Relaxed crystal structures

NaLi5Sn4 (R3m), relaxed in r2SCAN:
{"group": "R3m", "cell": {"a": 4.955, "c": 31.431}, "sites": [["Na", "3a", 0, 0, 0], ["Li", "3a", 0, 0, 0.1023], ["Li", "3a", 0, 0, 0.3808], ["Li", "3a", 0, 0, 0.4681], ["Li", "3a", 0, 0, 0.5746], ["Li", "3a", 0, 0, 0.6577], ["Sn", "3a", 0, 0, 0.2013], ["Sn", "3a", 0, 0, 0.2904], ["Sn", "3a", 0, 0, 0.7456], ["Sn", "3a", 0, 0, 0.8373]]}

Na15Sn4 (I-43d), relaxed in r2SCAN:
{"group": "I-43d", "cell": {"a": 13.07}, "sites": [["Na", "12a", 0.375, 0, 0.25], ["Na", "48e", 0.1245, 0.1511, 0.9609], ["Sn", "16c", 0.2082, 0.2082, 0.2082]]}

Na13Li7As (P4/mmm), relaxed in r2SCAN:
{"group": "P4/mmm", "cell": {"a": 4.291, "c": 34.198}, "sites": [["As", "1a", 0, 0, 0], ["Li", "1c", 0.5, 0.5, 0], ["Li", "4i", 0, 0.5, 0.0464], ["Li", "2g", 0, 0, 0.1029], ["Na", "2h", 0.5, 0.5, 0.1366], ["Na", "2g", 0, 0, 0.2019], ["Na", "2h", 0.5, 0.5, 0.2618], ["Na", "2g", 0, 0, 0.3216], ["Na", "2h", 0.5, 0.5, 0.3806], ["Na", "2g", 0, 0, 0.4401], ["Na", "1d", 0.5, 0.5, 0.5]]}

Na5Li2Hg (P4/mmm), relaxed in r2SCAN:
{"group": "P4/mmm", "cell": {"a": 3.585, "c": 18.286}, "sites": [["Hg", "1a", 0, 0, 0], ["Li", "2h", 0.5, 0.5, 0.0735], ["Na", "2g", 0, 0, 0.1922], ["Na", "2h", 0.5, 0.5, 0.346], ["Na", "1b", 0, 0, 0.5]]}

Na11Li2Bi (P4/mmm), relaxed in r2SCAN:
{"group": "P4/mmm", "cell": {"a": 3.82, "c": 32.558}, "sites": [["Bi", "1a", 0, 0, 0], ["Li", "2h", 0.5, 0.5, 0.0431], ["Na", "2g", 0, 0, 0.1073], ["Na", "2h", 0.5, 0.5, 0.1843], ["Na", "2g", 0, 0, 0.2635], ["Na", "2h", 0.5, 0.5, 0.3422], ["Na", "2g", 0, 0, 0.4213], ["Na", "1d", 0.5, 0.5, 0.5]]}

Na2Li16Sb (P-3m1), relaxed in r2SCAN:
{"group": "P-3m1", "cell": {"a": 4.913, "c": 19.911}, "sites": [["Sb", "1a", 0, 0, 0], ["Li", "2d", "1/3", "2/3", 0.1065], ["Li", "2d", "2/3", "1/3", 0.0415], ["Li", "2c", 0, 0, 0.1362], ["Na", "2d", "2/3", "1/3", 0.2144], ["Li", "2c", 0, 0, 0.2883], ["Li", "2d", "1/3", "2/3", 0.311], ["Li", "2d", "2/3", "1/3", 0.3809], ["Li", "2c", 0, 0, 0.4285], ["Li", "2d", "1/3", "2/3", 0.4659]]}

Na5Li2Hg (P4/nmm), relaxed in r2SCAN:
{"group": "P4/nmm", "origin": 2, "cell": {"a": 3.582, "c": 36.755}, "sites": [["Li", "2c", 0.25, 0.25, 0.0204], ["Hg", "2c", 0.25, 0.25, 0.9407], ["Li", "2c", 0.25, 0.25, 0.0949], ["Na", "2c", 0.25, 0.25, 0.8458], ["Na", "2c", 0.25, 0.25, 0.2309], ["Na", "2c", 0.25, 0.25, 0.6923], ["Na", "2c", 0.25, 0.25, 0.3847], ["Na", "2c", 0.25, 0.25, 0.5385]]}

Na5Li2Hg (Pmma), relaxed in r2SCAN:
{"group": "Pmma", "cell": {"a": 5.01, "b": 5.067, "c": 18.653}, "sites": [["Hg", "2e", 0.25, 0, 0.044], ["Li", "2f", 0.25, 0.5, 0.9678], ["Li", "2e", 0.25, 0, 0.8819], ["Na", "2f", 0.25, 0.5, 0.1407], ["Na", "2e", 0.25, 0, 0.2671], ["Na", "2f", 0.25, 0.5, 0.7252], ["Na", "2e", 0.25, 0, 0.5763], ["Na", "2f", 0.25, 0.5, 0.4235]]}

Na6Li2Hg (P4/nmm), relaxed in r2SCAN:
{"group": "P4/nmm", "origin": 2, "cell": {"a": 3.59, "c": 42.305}, "sites": [["Li", "2c", 0.25, 0.25, 0.0178], ["Hg", "2c", 0.25, 0.25, 0.9485], ["Li", "2c", 0.25, 0.25, 0.0824], ["Na", "2c", 0.25, 0.25, 0.8662], ["Na", "2c", 0.25, 0.25, 0.2004], ["Na", "2c", 0.25, 0.25, 0.7331], ["Na", "2c", 0.25, 0.25, 0.3335], ["Na", "2c", 0.25, 0.25, 0.5999], ["Na", "2c", 0.25, 0.25, 0.4667]]}

Na6Li2Hg (I4/mmm), relaxed in r2SCAN:
{"group": "I4/mmm", "cell": {"a": 3.573, "c": 128.468}, "sites": [["Hg", "2a", 0, 0, 0], ["Li", "4e", 0, 0, 0.489], ["Li", "4e", 0, 0, 0.0228], ["Hg", "4e", 0, 0, 0.4661], ["Li", "4e", 0, 0, 0.0442], ["Na", "4e", 0, 0, 0.4387], ["Na", "4e", 0, 0, 0.0834], ["Na", "4e", 0, 0, 0.3945], ["Na", "4e", 0, 0, 0.1278], ["Na", "4e", 0, 0, 0.35], ["Na", "4e", 0, 0, 0.1722], ["Na", "4e", 0, 0, 0.3056], ["Na", "4e", 0, 0, 0.2166], ["Na", "4e", 0, 0, 0.2611]]}

Na6Li2Hg (P4mm), relaxed in r2SCAN:
{"group": "P4mm", "cell": {"a": 3.577, "c": 42.834}, "sites": [["Li", "1b", 0.5, 0.5, 0], ["Hg", "1a", 0, 0, 0.0363], ["Hg", "1a", 0, 0, 0.964], ["Li", "1b", 0.5, 0.5, 0.0669], ["Li", "1b", 0.5, 0.5, 0.9337], ["Li", "1a", 0, 0, 0.104], ["Na", "1b", 0.5, 0.5, 0.1576], ["Na", "1a", 0, 0, 0.2241], ["Na", "1b", 0.5, 0.5, 0.2899], ["Na", "1a", 0, 0, 0.3558], ["Na", "1b", 0.5, 0.5, 0.4216], ["Na", "1a", 0, 0, 0.4875], ["Na", "1b", 0.5, 0.5, 0.5535], ["Na", "1a", 0, 0, 0.6193], ["Na", "1b", 0.5, 0.5, 0.6852], ["Na", "1a", 0, 0, 0.751], ["Na", "1b", 0.5, 0.5, 0.8169], ["Na", "1a", 0, 0, 0.8823]]}
